Relaxed surfaces of CuPN2 (I-42d)

Miller indices refer to the conventional cell with roughly a = 4.5 Å, c = 7.7 Å. A slab's termination, or an adsorbate's site, needn't be the most stable one. Unless it was free, the lattice is the bulk crystal's, which may come from another functional.

A (102) slab (16 Cu, 32 N and 16 P atoms), relaxed in r2SCAN:
64
Lattice="4.4606 0 0 0 11.7793 0 0 0 24.8245" pbc="T T F"
Cu 3.557 0.092 6.845
N 3.285 1.893 6.809
N 3.75 4.575 7.212
P 0.136 6.033 7.153
N 3.047 10.217 7.32
Cu 4.396 8.912 7.537
P 3.951 3.053 7.605
N 3.441 7.158 7.593
Cu 1.909 1.171 8.127
Cu 2.27 4.236 8.567
N 1.186 5.961 8.578
N 0.725 2.79 8.73
P 2.319 10.112 8.734
P 2.313 7.153 8.751
N 1.533 8.625 8.779
N 1.206 11.304 9.028
N 3.402 10.172 10.043
N 3.809 1.045 10.247
P 0.064 2.503 10.24
Cu 0.07 5.488 10.199
N 3.057 6.952 10.24
Cu 0.079 8.455 10.245
P 0.081 11.362 10.213
N 3.421 3.713 10.471
N 1.206 2.578 11.423
Cu 2.322 0.817 11.663
P 2.314 3.77 11.682
N 1.56 5.241 11.673
P 2.304 6.717 11.676
Cu 2.315 9.667 11.682
N 0.827 11.131 11.693
N 1.186 7.905 11.929
N 3.416 6.774 12.895
N 3.057 3.548 13.132
Cu 0.085 5.013 13.143
P 0.074 7.962 13.148
P 0.083 10.909 13.143
Cu 0.092 2.083 13.162
N 3.791 9.438 13.152
N 3.437 0.322 13.401
N 1.191 10.966 14.353
P 2.294 0.397 14.584
N 1.579 1.855 14.577
P 2.312 3.317 14.611
Cu 2.309 6.224 14.579
N 0.826 7.728 14.585
Cu 2.301 9.191 14.625
N 1.172 4.508 14.782
N 3.436 3.375 15.796
N 3.764 6.055 16.046
N 2.955 0.11 16.095
P 0.089 4.567 16.09
P 0.083 7.526 16.074
N 3.416 8.718 16.247
Cu 0.04 10.444 16.257
Cu 4.139 1.729 16.698
N 1.21 7.522 17.231
P 1.721 11.626 17.22
Cu 2.166 5.767 17.287
N 0.816 4.462 17.504
N 1.52 10.104 17.613
P 2.366 8.647 17.672
N 1.055 1.007 18.016
Cu 1.327 2.808 17.979

A (215) slab (36 Cu, 72 N and 36 P atoms), relaxed in r2SCAN with the first 52 atoms held:
144
Lattice="8.0333 0 0 3.6824 15.6389 0 0 0 25.1536" pbc="T T F"
N 9.025 6.939 10.725
N 10.866 14.758 10.725
P 0.334 0.265 10.774
P 2.175 8.084 10.774
N 3.677 4.392 11.129
N 6.663 5.699 11.132
P 7.431 7.156 11.079
N 5.518 12.212 11.129
N 8.505 13.518 11.132
P 9.272 14.976 11.079
N 8.515 3.776 11.331
N 10.357 11.596 11.331
Cu 4.652 6.229 11.384
Cu 6.493 14.048 11.384
Cu 1.874 5.301 11.688
Cu 3.715 13.12 11.688
N 5.945 3.228 11.943
N 7.787 11.047 11.943
P 7.129 4.373 11.993
P 8.97 12.193 11.993
N 0.597 0.681 12.347
N 3.584 1.988 12.35
P 4.351 3.445 12.297
N 2.439 8.501 12.347
N 5.425 9.807 12.35
P 6.192 11.265 12.297
N 5.436 0.065 12.549
N 7.277 7.885 12.549
Cu 1.573 2.518 12.602
Cu 3.414 10.337 12.602
Cu 6.828 1.59 12.906
Cu 8.669 9.409 12.906
P 4.05 0.662 13.211
N 4.707 7.336 13.161
P 5.891 8.482 13.211
N 6.548 15.156 13.161
P 3.112 7.554 13.515
P 4.954 15.373 13.515
N 7.392 4.79 13.565
N 2.345 6.096 13.568
N 9.233 12.609 13.565
N 4.187 13.916 13.568
N 4.197 4.174 13.767
Cu 8.368 6.626 13.82
N 6.039 11.993 13.767
Cu 10.209 14.446 13.82
Cu 5.589 5.698 14.124
Cu 7.431 13.518 14.124
N 1.627 3.625 14.379
P 2.811 4.771 14.429
N 3.469 11.445 14.379
P 4.652 12.59 14.429
N 8.471 9.788 7.261
P 9.869 10.642 7.267
P 6.836 10.292 7.411
Cu 11.208 15.554 7.364
N 2.987 7.71 7.496
Cu 9.145 7.844 7.458
N 4.956 15.539 7.532
N 4.125 1.161 7.638
N 5.917 8.934 7.551
N 9.594 14.779 7.645
P 5.246 2.363 7.705
N 7.616 6.808 7.673
Cu 3.834 9.427 7.69
Cu 2.193 1.485 7.946
Cu 8.92 5.635 8.346
P 6.379 7.586 8.343
N 5.189 6.472 8.376
Cu 10.807 13.509 8.426
N 7.129 14.269 8.387
P 8.311 15.398 8.352
N 7.97 3.941 8.636
Cu 6.391 4.972 8.623
P 3.609 6.765 8.608
N 9.828 11.674 8.646
P 5.545 14.533 8.63
N 2.823 5.298 8.714
N 4.756 13.08 8.707
N 4.786 3.458 8.888
Cu 8.12 12.67 8.899
N 6.683 11.118 8.957
N 2.21 2.814 9.479
P 3.349 4.003 9.537
N 4.076 10.612 9.481
P 5.267 11.775 9.524
P 8.597 3.079 9.799
N 6.707 8.098 9.939
P 10.506 10.826 9.891
N 4.877 0.282 9.959
N 7.887 1.597 9.957
Cu 5.956 2.193 9.954
N 9.729 9.415 9.996
N 3.558 7.458 10.17
Cu 7.704 9.887 10.187
N 5.404 15.25 10.18
Cu 3.092 1.176 10.466
Cu 4.944 8.996 10.455
N 7.286 2.373 14.657
P 8.055 3.824 14.71
N 9.13 10.17 14.694
P 9.923 11.629 14.736
N 4.319 1.089 14.765
N 6.216 8.871 14.761
N 1.117 0.488 14.977
Cu 5.313 2.962 15.033
N 2.973 8.252 14.991
Cu 7.108 10.701 15.092
Cu 2.491 1.934 15.47
N 8.469 7.66 15.561
N 10.293 15.539 15.592
P 7.769 1.097 15.663
P 9.642 8.875 15.676
P 4.994 0.096 15.928
N 6.043 6.44 15.944
N 7.958 14.278 15.899
N 3.056 5.193 16.015
Cu 4.146 7.01 16.039
P 6.853 7.913 15.953
N 4.923 13.096 15.972
N 7.916 4.523 16.199
N 9.792 12.311 16.216
Cu 11.072 13.861 16.347
Cu 9.291 6.032 16.358
N 5.323 3.967 16.781
N 7.242 11.868 16.875
P 6.552 5.161 17.017
P 8.513 13.086 16.994
Cu 5.524 14.573 17.071
N 7.89 1.616 17.158
N 9.775 9.363 17.186
P 5.677 12.276 17.207
N 4.802 0.918 17.33
Cu 0.939 3.169 17.295
N 2.884 2.839 17.39
P 3.758 4.373 17.372
N 6.787 8.471 17.447
Cu 6.201 2.342 17.505
Cu 7.942 9.994 17.522
Cu 3.102 10.571 17.503
P 3.23 1.247 17.633
Cu 5.512 9.634 17.946
N 4.741 11.295 17.991
N 2.255 0.255 18.278

A (215) slab (36 Cu, 72 N and 36 P atoms), relaxed in r2SCAN with the first 52 atoms held:
144
Lattice="8.0333 0 0 3.6824 15.6389 0 0 0 25.1536" pbc="T T F"
N 9.025 6.939 10.725
N 10.866 14.758 10.725
P 0.334 0.265 10.774
P 2.175 8.084 10.774
N 3.677 4.392 11.129
N 6.663 5.699 11.132
P 7.431 7.156 11.079
N 5.518 12.212 11.129
N 8.505 13.518 11.132
P 9.272 14.976 11.079
N 8.515 3.776 11.331
N 10.357 11.596 11.331
Cu 4.652 6.229 11.384
Cu 6.493 14.048 11.384
Cu 1.874 5.301 11.688
Cu 3.715 13.12 11.688
N 5.945 3.228 11.943
N 7.787 11.047 11.943
P 7.129 4.373 11.993
P 8.97 12.193 11.993
N 0.597 0.681 12.347
N 3.584 1.988 12.35
P 4.351 3.445 12.297
N 2.439 8.501 12.347
N 5.425 9.807 12.35
P 6.192 11.265 12.297
N 5.436 0.065 12.549
N 7.277 7.885 12.549
Cu 1.573 2.518 12.602
Cu 3.414 10.337 12.602
Cu 6.828 1.59 12.906
Cu 8.669 9.409 12.906
P 4.05 0.662 13.211
N 4.707 7.336 13.161
P 5.891 8.482 13.211
N 6.548 15.156 13.161
P 3.112 7.554 13.515
P 4.954 15.373 13.515
N 7.392 4.79 13.565
N 2.345 6.096 13.568
N 9.233 12.609 13.565
N 4.187 13.916 13.568
N 4.197 4.174 13.767
Cu 8.368 6.626 13.82
N 6.039 11.993 13.767
Cu 10.209 14.446 13.82
Cu 5.589 5.698 14.124
Cu 7.431 13.518 14.124
N 1.627 3.625 14.379
P 2.811 4.771 14.429
N 3.469 11.445 14.379
P 4.652 12.59 14.429
N 8.468 9.796 7.247
P 9.866 10.634 7.263
Cu 9.146 7.843 7.442
P 6.822 10.307 7.379
Cu 11.206 15.551 7.377
N 2.985 7.711 7.505
N 5.919 8.934 7.546
N 4.957 15.54 7.529
N 4.122 1.153 7.637
N 9.591 14.775 7.646
P 5.238 2.36 7.701
N 7.618 6.812 7.674
Cu 3.846 9.422 7.694
Cu 2.197 1.482 7.953
Cu 8.925 5.643 8.347
P 6.38 7.593 8.344
N 5.195 6.474 8.384
Cu 10.805 13.49 8.407
N 7.127 14.264 8.395
P 8.309 15.389 8.353
N 7.977 3.943 8.631
Cu 6.401 4.973 8.594
P 3.614 6.762 8.609
N 9.828 11.674 8.643
P 5.542 14.532 8.627
N 2.827 5.297 8.716
N 4.752 13.08 8.708
N 4.78 3.45 8.885
N 6.682 11.12 8.948
Cu 8.118 12.654 8.873
N 2.209 2.811 9.485
P 3.35 4.001 9.536
N 4.077 10.611 9.481
P 5.273 11.774 9.52
P 8.596 3.081 9.797
N 6.708 8.102 9.941
P 10.509 10.827 9.889
N 4.877 0.281 9.958
N 7.887 1.598 9.956
Cu 5.958 2.193 9.951
N 9.73 9.415 9.994
N 3.558 7.455 10.172
Cu 7.714 9.885 10.171
N 5.405 15.253 10.178
Cu 3.098 1.171 10.467
Cu 4.939 8.988 10.462
N 7.285 2.375 14.667
P 8.054 3.827 14.717
N 9.131 10.171 14.688
P 9.922 11.627 14.734
N 4.32 1.088 14.764
N 6.214 8.875 14.758
N 1.12 0.487 14.975
Cu 5.302 2.955 15.042
N 2.971 8.253 14.989
Cu 7.092 10.7 15.106
Cu 2.495 1.94 15.464
N 8.465 7.666 15.567
N 10.294 15.536 15.585
P 7.773 1.093 15.667
P 9.639 8.88 15.673
P 4.999 0.09 15.925
N 6.045 6.446 15.942
N 7.966 14.272 15.902
N 3.059 5.196 16.013
Cu 4.144 7.003 16.035
P 6.845 7.921 15.956
N 4.924 13.104 15.967
N 7.925 4.528 16.205
N 9.802 12.299 16.227
Cu 9.295 6.038 16.344
Cu 11.073 13.864 16.344
N 5.332 3.973 16.788
N 7.236 11.869 16.88
P 6.558 5.177 17.027
P 8.515 13.085 17.01
Cu 5.521 14.588 17.063
N 7.896 1.589 17.168
N 9.773 9.382 17.179
P 5.673 12.287 17.208
N 4.81 0.922 17.323
Cu 0.938 3.142 17.31
N 2.893 2.849 17.389
P 3.765 4.379 17.37
N 6.763 8.491 17.443
Cu 6.21 2.341 17.493
Cu 7.94 10.001 17.517
Cu 3.051 10.665 17.458
P 3.238 1.255 17.625
Cu 5.484 9.648 17.946
N 4.721 11.311 17.98
N 2.265 0.264 18.273

A (314) slab (18 Cu, 36 N and 18 P atoms), relaxed in r2SCAN with the first 32 atoms held:
72
Lattice="4.9739 0 0 -0.9736 13.5266 0 0 0 25.2268" pbc="T T F"
N 1.575 3.335 10.482
N 1.425 11.717 10.668
P 0 2.942 10.764
Cu 2 9.705 10.764
N 4.062 4.311 10.86
N 1.912 5.93 11.046
P 2.487 4.413 11.333
Cu -0.487 11.176 11.333
N 3.575 13.04 11.62
N 4.399 7.896 11.806
Cu 0 5.884 11.901
P 2 12.647 11.901
N 2.062 0.49 11.997
N -0.088 2.109 12.183
P 0.487 0.592 12.47
Cu 2.487 7.355 12.47
N 1.575 9.219 12.757
N 2.398 4.075 12.943
Cu 2.974 2.062 13.039
P 0 8.826 13.039
N 4.062 10.195 13.134
N 1.912 11.814 13.32
Cu 0.487 3.533 13.607
P 2.487 10.297 13.607
N 4.549 5.398 13.894
N 0.398 0.253 14.08
P 2.974 5.004 14.176
Cu 0 11.768 14.176
N 2.062 6.374 14.272
N -0.088 7.993 14.458
P 0.487 6.475 14.745
Cu 2.487 13.239 14.745
N 3.718 1.347 7.184
N 1.237 2.383 7.465
N 4.133 3.951 7.55
P 2.302 1.286 7.849
P 4.629 2.493 7.903
Cu 2.392 4.459 7.857
N 0.614 10.976 8.231
Cu 4.41 5.555 8.443
N 1.332 5.877 8.367
P 4.058 10.618 8.52
N 3.112 11.96 8.625
N 1.878 0.017 8.751
P 1.533 11.998 9.012
N 3.573 7.125 9.323
Cu 4.919 0.01 9.543
N 4.48 1.996 9.541
P 1.951 6.75 9.559
N 1.091 8.132 9.766
N 3.897 9.744 9.959
Cu 2.514 1.549 10.144
P -0.473 8.188 10.152
N 2.563 1.59 14.978
Cu 2.954 7.956 15.218
N 2.392 9.915 15.209
P 0.988 1.204 15.309
N 0.087 2.591 15.416
N 2.861 4.161 15.608
Cu 0.426 9.527 15.722
P 3.471 2.634 15.978
N -0.429 11.255 16.119
Cu 0.967 4.286 16.322
N 0.446 6.199 16.334
N 2.061 12.288 16.505
P 2.948 10.799 16.598
N 0.834 0.341 16.724
Cu 3.765 5.502 16.749
P 0.463 12.291 17.173
Cu 3.876 0.391 17.335
N 3.437 2.352 17.54
Cu 1.768 1.618 17.853

A (111) slab (16 Cu, 32 N and 16 P atoms), relaxed in r2SCAN with the first 24 atoms held:
64
Lattice="6.3083 0 0 -3.1541 8.3134 0 0 0 25.6939" pbc="T T F"
N -1.842 6.328 10.718
N 1.842 6.126 11.209
Cu 0 7.117 11.328
P 3.154 7.117 11.328
N 0.265 3.95 11.447
N 2.889 3.749 11.938
Cu -1.577 4.739 12.058
P 1.577 4.739 12.058
N 4.466 1.573 12.177
N 1.842 1.371 12.668
Cu 0 2.362 12.787
P 3.154 2.362 12.787
N 3.419 7.509 12.907
N -0.265 7.307 13.397
P -1.577 8.298 13.517
Cu 1.577 8.298 13.517
N 1.312 5.131 13.636
N -1.312 4.93 14.127
P 0 5.92 14.246
Cu 3.154 5.92 14.246
N 3.419 2.754 14.366
N -0.265 2.552 14.857
Cu 1.577 3.542 14.976
P 4.731 3.542 14.976
N 0.109 1.507 7.031
Cu 4.621 1.753 7.302
N 2.768 1.36 7.591
N 1.208 7.578 7.647
Cu 3.058 7.898 7.825
P 1.311 1.963 7.872
N -1.392 7.307 8.29
Cu 1.778 5.956 8.384
P -0.044 8.234 8.368
N 3.406 5.075 8.56
N -0.239 4.981 9.011
P -1.626 5.879 9.088
N 1.3 2.829 9.255
Cu 3.191 3.552 9.69
N 4.975 2.577 9.769
P -0.057 3.616 9.847
N 3.377 0.381 10.004
N 6.042 0.2 10.499
Cu 1.56 1.145 10.564
P 4.726 1.166 10.579
N 1.335 0.372 15.102
N 5.013 0.164 15.549
Cu 3.16 1.142 15.736
P 0.022 1.161 15.721
N 0.267 6.315 15.817
N 2.929 6.099 16.296
P 1.621 7.076 16.415
N 4.488 3.952 16.56
Cu -1.545 7.048 16.677
N 1.81 3.721 16.994
Cu 0.031 4.561 17.004
N 0.254 1.526 17.292
P 3.155 4.726 17.364
Cu 4.721 2.26 17.686
N 2.951 1.461 17.865
N 1.273 7.472 17.982
P 1.475 2.425 18.092
P -0.217 8.16 18.145
Cu 3.1 7.872 18.586
N -1.412 7.376 18.762

A (323) slab (20 Cu, 40 N and 20 P atoms), relaxed in r2SCAN with the first 32 atoms held:
80
Lattice="8.0333 0 0 -2.444 8.5491 0 0 0 25.0037" pbc="T T F"
P 0.636 8.297 10.413
N 3.545 1.328 10.461
N 6.647 3.378 10.643
Cu 0.301 0.683 10.691
N 1.184 2.578 10.833
N 3.452 3.999 10.828
Cu 5.556 1.619 10.97
P 2.778 2.555 11.248
P 0 3.491 11.527
N 0.466 5.071 11.575
Cu 5.255 4.427 11.805
N 3.567 7.122 11.757
N 6.137 6.322 11.947
N 0.373 7.743 11.942
Cu 2.477 5.363 12.084
P -0.301 6.299 12.363
P 4.954 7.235 12.641
N 7.863 0.265 12.689
N 2.932 2.316 12.872
Cu 2.175 8.17 12.92
N 5.502 1.516 13.062
N -0.263 2.937 13.056
Cu 1.841 0.557 13.198
P 7.096 1.493 13.477
P 4.318 2.429 13.755
N 4.784 4.009 13.803
Cu 1.54 3.365 14.034
N -0.148 6.059 13.986
N 2.422 5.26 14.176
N 4.691 6.68 14.171
Cu 6.795 4.301 14.312
P 4.017 5.237 14.591
P -1.157 5.837 7.221
N -0.171 7.144 7.184
N 5.408 0.711 7.294
N 2.362 1.194 7.329
Cu 1.603 8.019 7.316
N 5.551 8.515 7.478
Cu 4.862 6.695 7.562
Cu 3.979 2.011 7.865
P -0.886 8.483 7.863
Cu 1.689 2.795 7.985
P 6.764 0.857 8.126
N 7.338 2.392 8.24
N 2.336 4.481 8.383
N 4.911 3.614 8.59
N -0.786 5.004 8.62
P 6.508 3.544 8.988
P 3.665 4.521 9.242
Cu 1.022 5.541 9.31
N 4.174 6.127 9.348
N -0.778 8.172 9.553
N 6.565 0.268 9.744
N 1.812 7.371 9.734
Cu -1.805 6.393 9.827
P 3.41 7.383 10.119
N 1.735 7.768 14.849
P 1.248 6.181 14.866
N 7.253 1.266 15.091
Cu -1.552 7.158 15.12
N 1.792 0.539 15.188
N 4.098 1.863 15.308
Cu 3.718 8.085 15.591
P 3.373 0.408 15.739
P 0.627 1.411 16.006
Cu 5.84 2.465 16.135
N 1.096 2.988 16.072
N 4.13 4.995 16.197
Cu 3.014 3.351 16.335
N 6.733 4.202 16.362
N 0.993 5.676 16.427
P 0.293 4.192 17.037
P 5.464 4.992 17.247
N 6.044 6.649 17.162
N 3.467 0.036 17.286
N 0.311 0.789 17.443
Cu 2.229 6.91 17.416
Cu -0.187 7.171 17.374
P 5.086 7.962 17.425
N 3.645 7.903 17.949

A (323) slab (20 Cu, 40 N and 20 P atoms), relaxed in r2SCAN with the first 32 atoms held:
80
Lattice="8.0333 0 0 -2.444 8.5491 0 0 0 25.0037" pbc="T T F"
P 0.636 8.297 10.413
N 3.545 1.328 10.461
N 6.647 3.378 10.643
Cu 0.301 0.683 10.691
N 1.184 2.578 10.833
N 3.452 3.999 10.828
Cu 5.556 1.619 10.97
P 2.778 2.555 11.248
P 0 3.491 11.527
N 0.466 5.071 11.575
Cu 5.255 4.427 11.805
N 3.567 7.122 11.757
N 6.137 6.322 11.947
N 0.373 7.743 11.942
Cu 2.477 5.363 12.084
P -0.301 6.299 12.363
P 4.954 7.235 12.641
N 7.863 0.265 12.689
N 2.932 2.316 12.872
Cu 2.175 8.17 12.92
N 5.502 1.516 13.062
N -0.263 2.937 13.056
Cu 1.841 0.557 13.198
P 7.096 1.493 13.477
P 4.318 2.429 13.755
N 4.784 4.009 13.803
Cu 1.54 3.365 14.034
N -0.148 6.059 13.986
N 2.422 5.26 14.176
N 4.691 6.68 14.171
Cu 6.795 4.301 14.312
P 4.017 5.237 14.591
P -1.159 5.836 7.224
N -0.173 7.143 7.185
N 5.409 0.708 7.293
N 2.362 1.192 7.329
Cu 1.601 8.019 7.314
N 5.551 8.515 7.478
Cu 4.86 6.696 7.561
Cu 3.981 2.008 7.861
P -0.887 8.482 7.863
Cu 1.699 2.797 7.976
P 6.763 0.857 8.126
N 7.335 2.392 8.239
N 2.334 4.481 8.385
N 4.91 3.613 8.589
N -0.788 5.005 8.623
P 6.507 3.544 8.988
P 3.665 4.522 9.241
Cu 1.023 5.532 9.325
N 4.174 6.128 9.347
N -0.777 8.173 9.553
N 6.564 0.269 9.745
N 1.811 7.371 9.735
Cu -1.805 6.4 9.831
P 3.408 7.383 10.119
P 1.246 6.173 14.904
N 1.743 7.762 14.898
N 7.248 1.234 15.09
Cu -1.534 7.152 15.127
N 1.789 0.496 15.194
N 4.078 1.885 15.293
P 3.368 0.436 15.744
Cu 3.687 8.077 15.696
P 0.62 1.369 16.005
N 1.091 2.952 16.045
Cu 5.832 2.408 16.148
N 4.144 5.012 16.194
Cu 2.969 3.423 16.368
N 6.704 4.148 16.354
N 0.936 5.621 16.391
P 0.289 4.181 16.974
N 6.124 6.657 17.101
P 5.488 5.037 17.2
N 3.418 0.205 17.309
N 0.287 0.782 17.446
Cu 0.002 7.105 17.374
P 5.142 7.914 17.595
Cu 2.605 8.356 17.974
N 4.055 7.59 18.655

A (213) slab (14 Cu, 28 N and 14 P atoms), relaxed in r2SCAN with the first 22 atoms held:
56
Lattice="4.9739 0 0 2.0002 9.7717 0 0 0 24.7675" pbc="T T F"
N 4.549 5.858 10.287
N 2.062 6.871 10.548
N 4.885 8.501 10.544
P 2.974 5.5 10.612
P 5.461 7.027 11.006
N 0.398 0.77 11.07
Cu 2.974 8.554 11.4
Cu 3.46 0.31 11.793
N 2.549 2.195 11.861
N 5.036 3.208 12.123
N 2.885 4.838 12.119
P 0.974 1.837 12.187
P 3.46 3.364 12.581
N 5.372 6.879 12.645
Cu 5.947 4.891 12.974
Cu 3.46 6.418 13.368
N 2.549 8.303 13.436
N 0.885 1.175 13.693
N 5.036 9.317 13.697
P 5.947 7.946 13.761
N 3.372 3.216 14.219
P 3.46 9.473 14.155
N 1.458 3.464 7.153
Cu 2.755 1.955 7.316
P 4.808 3.108 7.43
N 3.974 4.582 7.46
N 1.699 6.125 7.483
Cu 4.764 6.354 7.667
P 2.326 4.695 7.834
N 4.494 8.187 7.821
Cu 2.739 7.608 7.919
N 6.633 9.47 8.71
N 2.122 0.777 8.945
P 5.041 9.128 8.971
N 4.923 2.427 9.061
P 0.517 0.897 9.391
N 2.36 4.399 9.542
Cu 3.02 2.468 9.82
Cu 5.435 4.013 10.181
Cu 3.887 1.237 14.577
Cu 1.413 2.788 14.944
N 5.513 4.668 14.925
N 3.045 5.683 15.26
N 5.866 7.302 15.285
P 3.956 4.297 15.355
P 1.45 5.794 15.831
N 3.378 9.308 15.797
Cu 3.911 7.354 15.955
Cu 6.388 8.951 16.342
N 3.554 0.938 16.57
N 1.075 2.059 16.8
N 3.828 3.604 16.811
P 1.938 0.571 17.075
P 4.438 2.177 17.398
N 1.344 5.606 17.379
Cu 1.908 3.821 17.451

A (101) slab (12 Cu, 24 N and 12 P atoms), relaxed in r2SCAN+rVV10:
48
Lattice="4.4475 0 0 0 8.8788 0 0 0 25.6879" pbc="T T F"
N 3.063 7.435 7.119
Cu 4.273 6.187 7.729
Cu 1.946 1.818 7.874
N 3.413 4.459 8.342
N 1.119 0.061 8.375
P 0.135 3.231 8.425
P 2.257 7.738 8.439
N 3.678 1.899 8.994
N 1.465 6.31 8.95
P 2.277 4.928 9.436
P 4.437 0.494 9.452
N 1.13 3.774 9.736
N 3.299 8.209 9.718
Cu 2.252 2.219 10.44
Cu 0.052 6.672 10.403
N 0.738 0.824 10.921
N 2.998 5.275 10.912
Cu 0.011 3.881 11.395
Cu 2.219 8.31 11.389
N 3.337 2.305 12.203
N 1.112 6.739 12.198
P 2.234 5.535 12.342
P 0.003 1.096 12.353
N 1.493 4.149 12.844
N 3.694 8.588 12.844
P 2.234 2.762 13.346
P 0.003 7.202 13.335
N 1.112 1.559 13.49
N 3.337 5.993 13.485
Cu 0.011 4.416 14.293
Cu 2.219 8.866 14.299
N 2.998 3.022 14.776
N 0.738 7.474 14.767
Cu 2.252 6.078 15.248
Cu 0.052 1.625 15.285
N 3.299 0.088 15.97
N 1.13 4.524 15.952
P 4.437 7.803 16.236
P 2.277 3.37 16.252
N 1.465 1.987 16.738
N 3.678 6.399 16.694
P 2.257 0.559 17.249
N 3.413 3.838 17.346
P 0.135 5.066 17.263
N 1.119 8.236 17.313
Cu 1.946 6.48 17.814
Cu 4.273 2.111 17.959
N 3.063 0.862 18.569

A (102) slab (24 Cu, 48 N and 24 P atoms), relaxed in r2SCAN+rVV10 with the first 32 atoms held:
96
Lattice="4.4475 0 0 0 11.7547 0 0 0 30.6133" pbc="T T F"
N 3.336 6.772 12.885
Cu 0 2.085 13.126
N 2.967 3.554 13.126
Cu 0 5.024 13.126
P 0 7.962 13.126
N 3.704 9.432 13.126
P 0 10.901 13.126
N 3.336 0.337 13.367
N 1.112 10.967 14.339
P 2.224 0.402 14.58
N 1.48 1.872 14.58
P 2.224 3.341 14.58
Cu 2.224 6.28 14.58
N 0.743 7.749 14.58
Cu 2.224 9.218 14.58
N 1.112 4.531 14.821
N 3.336 3.406 15.793
N 2.967 0.189 16.034
Cu 0 1.658 16.034
P 0 4.597 16.034
N 3.704 6.066 16.034
P 0 7.536 16.034
Cu 0 10.474 16.034
N 3.336 8.726 16.275
N 1.112 7.601 17.246
Cu 2.224 2.914 17.487
N 0.743 4.383 17.487
Cu 2.224 5.853 17.487
P 2.224 8.791 17.487
N 1.48 10.261 17.487
P 2.224 11.73 17.487
N 1.112 1.166 17.728
Cu 3.494 0.089 6.847
N 3.211 1.886 6.799
P 0.071 6.025 7.141
N 3.667 4.569 7.201
N 2.961 10.194 7.307
Cu 4.315 8.899 7.53
P 3.872 3.049 7.595
N 3.361 7.148 7.585
Cu 1.843 1.172 8.124
Cu 2.196 4.232 8.565
N 1.111 5.948 8.574
N 0.659 2.79 8.724
P 2.236 7.139 8.743
P 2.239 10.092 8.723
N 1.453 8.607 8.773
N 1.127 11.287 9.015
N 3.317 10.152 10.033
N 3.714 1.049 10.228
P 4.435 2.502 10.227
Cu 4.439 5.478 10.186
N 2.98 6.942 10.233
Cu 0.008 8.444 10.237
P 0.004 11.344 10.199
N 3.335 3.715 10.463
N 1.123 2.577 11.418
Cu 2.234 0.824 11.642
P 2.225 3.773 11.665
N 1.477 5.239 11.673
P 2.227 6.71 11.665
Cu 2.218 9.656 11.657
N 0.748 11.122 11.68
N 1.115 7.901 11.921
N 3.338 0.037 18.692
P 0.003 1.227 18.948
N 3.701 2.699 18.94
P 0.001 4.165 18.948
N 2.972 8.571 18.933
Cu 0.011 7.114 18.972
Cu 4.442 10.036 18.956
N 3.347 5.361 19.195
N 1.111 4.223 20.151
N 0.756 0.996 20.381
Cu 2.216 2.46 20.428
P 2.212 5.435 20.387
N 1.49 6.888 20.385
P 2.228 8.349 20.414
Cu 2.231 11.248 20.377
N 1.093 9.54 20.581
N 3.351 8.406 21.599
N 3.676 11.085 21.84
P 0.013 0.799 21.87
N 2.882 5.148 21.89
P 0.015 9.6 21.891
N 3.335 1.99 22.04
Cu 4.42 3.706 22.049
Cu 4.067 6.766 22.489
N 1.137 0.79 23.029
P 1.649 4.889 23.018
Cu 2.092 10.793 23.083
N 0.738 9.499 23.307
N 1.443 3.369 23.413
P 2.295 1.913 23.472
N 0.988 6.052 23.814
Cu 1.27 7.849 23.766
